Relaxed surfaces of Zr4IrAu4Pt3 (Amm2)

Miller indices refer to the conventional cell with roughly a = 9.8 Å, b = 4.9 Å, c = 8.7 Å. A slab's termination, or an adsorbate's site, needn't be the most stable one. Unless it was free, the lattice is the bulk crystal's, which may come from another functional.

A (100) slab (8 Au, 2 Ir, 6 Pt and 8 Zr atoms), relaxed in LDA with the first 12 atoms held:
24
Lattice="4.8997 0 0 2.4498 4.2945 0 0 0 32.1858" pbc="T T F"
Au 2.45 0.616 12.405
Zr 4.9 2.076 12.405
Ir 2.45 3.406 12.405
Zr 2.45 2.219 14.807
Pt 4.9 0.822 14.876
Au 4.9 3.639 14.869
Au 2.45 0.678 17.31
Zr 4.9 2.097 17.31
Pt 2.45 3.476 17.31
Pt 4.9 0.822 19.745
Zr 2.45 2.219 19.813
Au 4.9 3.639 19.751
Au 2.45 0.66 7.44
Zr 4.9 2.073 7.542
Pt 2.45 3.448 7.67
Pt 4.9 0.845 9.939
Au 4.9 3.634 9.926
Zr 2.45 2.206 10.007
Au 2.45 0.628 22.222
Zr 4.9 2.098 22.215
Ir 2.45 3.399 22.229
Pt 4.9 0.865 24.515
Zr 2.45 2.271 24.573
Au 4.9 3.669 24.738

A (010) slab (20 Au, 5 Ir, 15 Pt and 20 Zr atoms), relaxed in LDA:
60
Lattice="8.589 0 0 0 9.8102 0 0 0 24.7993" pbc="T T F"
Au 3.624 0 7.449
Au 4.987 2.465 7.443
Au 3.582 4.905 7.439
Au 4.987 7.345 7.443
Zr 2.057 2.405 7.531
Zr 2.057 7.405 7.531
Zr 6.536 0 7.577
Zr 6.504 4.905 7.553
Ir 0.855 0 7.721
Pt 7.781 2.466 7.655
Pt 0.801 4.905 7.66
Pt 7.781 7.345 7.655
Zr 2.219 0 9.94
Ir 5.193 0 9.877
Zr 6.366 2.409 9.932
Pt 3.472 2.468 9.905
Zr 2.208 4.905 9.929
Pt 5.116 4.905 9.912
Pt 3.472 7.342 9.905
Zr 6.366 7.401 9.932
Au 7.954 0 10.03
Au 0.683 2.469 9.998
Au 7.892 4.905 10.006
Au 0.683 7.341 9.998
Ir 0.912 0 12.4
Au 3.688 0 12.4
Zr 6.482 0 12.4
Zr 2.106 2.403 12.4
Au 4.946 2.463 12.4
Pt 7.75 2.465 12.4
Pt 0.838 4.905 12.4
Au 3.626 4.905 12.4
Zr 6.47 4.905 12.4
Au 4.946 7.348 12.4
Pt 7.75 7.345 12.4
Zr 2.106 7.407 12.4
Au 7.954 0 14.769
Au 0.683 2.469 14.802
Au 7.892 4.905 14.793
Au 0.683 7.341 14.802
Zr 2.219 0 14.859
Ir 5.193 0 14.923
Zr 6.366 2.409 14.867
Pt 3.472 2.468 14.895
Zr 2.208 4.905 14.871
Pt 5.116 4.905 14.887
Pt 3.472 7.342 14.895
Zr 6.366 7.401 14.867
Ir 0.855 0 17.079
Pt 7.781 2.466 17.144
Pt 0.801 4.905 17.14
Pt 7.781 7.345 17.144
Zr 6.536 0 17.223
Zr 6.504 4.905 17.246
Zr 2.057 2.405 17.268
Zr 2.057 7.405 17.268
Au 3.624 0 17.35
Au 4.987 2.465 17.357
Au 3.582 4.905 17.36
Au 4.987 7.345 17.357

A (011) slab (12 Au, 3 Ir, 9 Pt and 12 Zr atoms), relaxed in LDA with the first 16 atoms held:
36
Lattice="4.9441 0 0 0 9.8102 0 0 0 27.1375" pbc="T T F"
Au 0.733 2.464 11.126
Au 0.733 7.346 11.126
Au 1.837 0 11.756
Au 1.891 4.905 11.787
Zr 3.23 2.402 12.55
Zr 3.23 7.408 12.55
Ir 4.261 0 13.138
Pt 4.322 4.905 13.173
Pt 0.803 2.47 13.986
Pt 0.803 7.34 13.986
Zr 1.891 0 14.607
Zr 1.91 4.905 14.618
Au 3.249 2.464 15.382
Au 3.249 7.346 15.382
Au 4.354 0 16.012
Au 4.407 4.905 16.042
Au 4.123 0 7.713
Au 4.24 4.905 7.709
Zr 0.737 2.385 8.353
Zr 0.737 7.425 8.353
Ir 1.696 0 8.97
Pt 1.779 4.905 8.971
Pt 3.241 2.461 9.637
Pt 3.241 7.349 9.637
Zr 4.312 0 10.39
Zr 4.332 4.905 10.371
Zr 0.809 2.409 16.79
Zr 0.809 7.401 16.79
Ir 1.835 0 17.452
Pt 1.875 4.905 17.534
Pt 3.357 2.437 18.199
Pt 3.357 7.373 18.199
Zr 4.445 0 18.776
Zr 4.379 4.905 18.8
Au 0.915 2.513 19.458
Au 0.915 7.297 19.458

A (001) slab (12 Au, 3 Ir, 9 Pt and 12 Zr atoms), relaxed in LDA with the first 12 atoms held:
36
Lattice="4.8997 0 0 0 9.8102 0 0 0 26.6117" pbc="T T F"
Au 2.45 0 11.795
Au 2.45 4.905 11.856
Pt 0 2.47 12.001
Pt 0 7.34 12.001
Zr 0 0 13.254
Zr 0 4.905 13.276
Zr 2.45 2.402 13.398
Zr 2.45 7.408 13.398
Ir 2.45 0 14.584
Pt 2.45 4.905 14.654
Au 0 2.464 14.817
Au 0 7.346 14.817
Au 0 0 7.437
Au 0 4.905 7.544
Pt 2.45 2.478 7.806
Pt 2.45 7.332 7.806
Zr 2.45 0 8.982
Zr 2.45 4.905 9.008
Zr 0 2.388 9.077
Zr 0 7.422 9.077
Ir 0 0 10.297
Pt 0 4.905 10.376
Au 2.45 2.464 10.573
Au 2.45 7.346 10.573
Au 0 0 16.044
Au 0 4.905 16.095
Pt 2.45 2.454 16.286
Pt 2.45 7.356 16.286
Zr 2.45 0 17.588
Zr 2.45 4.905 17.581
Zr 0 2.397 17.674
Zr 0 7.413 17.674
Ir 0 0 18.797
Pt 0 4.905 18.843
Au 2.45 2.498 19.147
Au 2.45 7.312 19.147
